Relaxed crystal structures

Hf2BSb (P63/mmc), relaxed in r2SCAN:
{"group": "P6_3/mmc", "cell": {"a": 3.512, "c": 13.801}, "sites": [["Hf", "4f", "1/3", "2/3", 0.0907], ["Sb", "2d", "1/3", "2/3", 0.75], ["B", "2a", 0, 0, 0]]}

Hf2GeAs (P63/mmc), relaxed in r2SCAN:
{"group": "P6_3/mmc", "cell": {"a": 3.82, "c": 12.744}, "sites": [["Hf", "4f", "1/3", "2/3", 0.1217], ["Ge", "2d", "1/3", "2/3", 0.75], ["As", "2a", 0, 0, 0]]}

Hf2AsTe (P63/mmc), relaxed in r2SCAN:
{"group": "P6_3/mmc", "cell": {"a": 3.985, "c": 12.794}, "sites": [["Hf", "4f", "1/3", "2/3", 0.0986], ["Te", "2d", "1/3", "2/3", 0.75], ["As", "2a", 0, 0, 0]]}

ScHf13As14 (P63), relaxed in r2SCAN:
{"group": "P6_3", "cell": {"a": 10.034, "c": 12.721}, "sites": [["Sc", "2b", "1/3", "2/3", 0.1198], ["Hf", "6c", 0.1899, 0.2368, 0.1173], ["Hf", "6c", 0.4769, 0.0965, 0.1172], ["Hf", "2b", "1/3", "2/3", 0.3825], ["Hf", "6c", 0.1903, 0.238, 0.3824], ["Hf", "6c", 0.4763, 0.095, 0.3823], ["As", "2b", "1/3", "2/3", 0.7505], ["As", "6c", 0.1905, 0.2384, 0.75], ["As", "6c", 0.475, 0.094, 0.7506], ["As", "2a", 0, 0, -0.0005], ["As", "6c", 0.2858, 0.8564, 0.0011], ["As", "6c", 0.7144, 0.1427, -0.0003]]}

Hf13TaAs14 (P63), relaxed in r2SCAN:
{"group": "P6_3", "cell": {"a": 10.028, "c": 12.612}, "sites": [["Ta", "2b", "1/3", "2/3", 0.1136], ["Hf", "6c", 0.1916, 0.2389, 0.1171], ["Hf", "6c", 0.4753, 0.0943, 0.1168], ["Hf", "2b", "1/3", "2/3", 0.3817], ["Hf", "6c", 0.1924, 0.2398, 0.3831], ["Hf", "6c", 0.4768, 0.0955, 0.3836], ["As", "2b", "1/3", "2/3", 0.7497], ["As", "6c", 0.1908, 0.2375, 0.7502], ["As", "6c", 0.4789, 0.0981, 0.748], ["As", "2a", 0, 0, -0.0005], ["As", "6c", 0.2856, 0.8555, 0.0009], ["As", "6c", 0.7139, 0.1431, 0]]}

Hf2SbAs (P63/mmc), relaxed in r2SCAN:
{"group": "P6_3/mmc", "cell": {"a": 3.903, "c": 13.131}, "sites": [["Hf", "4f", "1/3", "2/3", 0.1075], ["Sb", "2d", "1/3", "2/3", 0.75], ["As", "2a", 0, 0, 0]]}

Hf2SbAs (Amm2), relaxed in r2SCAN:
{"group": "Amm2", "cell": {"a": 13.563, "b": 3.692, "c": 10.156}, "sites": [["Hf", "2a", 0, 0, 0.116], ["Hf", "2b", 0.5, 0, 0.8682], ["Hf", "4c", 0.1344, 0, 0.412], ["Hf", "4c", 0.3479, 0, 0.5573], ["As", "2a", 0, 0, 0.8231], ["Sb", "2b", 0.5, 0, 0.1544], ["As", "4c", 0.1932, 0, 0.117], ["Sb", "4c", 0.2938, 0, 0.8389]]}

Hf2SbAs (P-6m2), relaxed in r2SCAN:
{"group": "P-6m2", "cell": {"a": 3.936, "c": 6.672}, "sites": [["Hf", "2g", 0, 0, 0.2314], ["As", "1c", "1/3", "2/3", 0], ["Sb", "1f", "2/3", "1/3", 0.5]]}
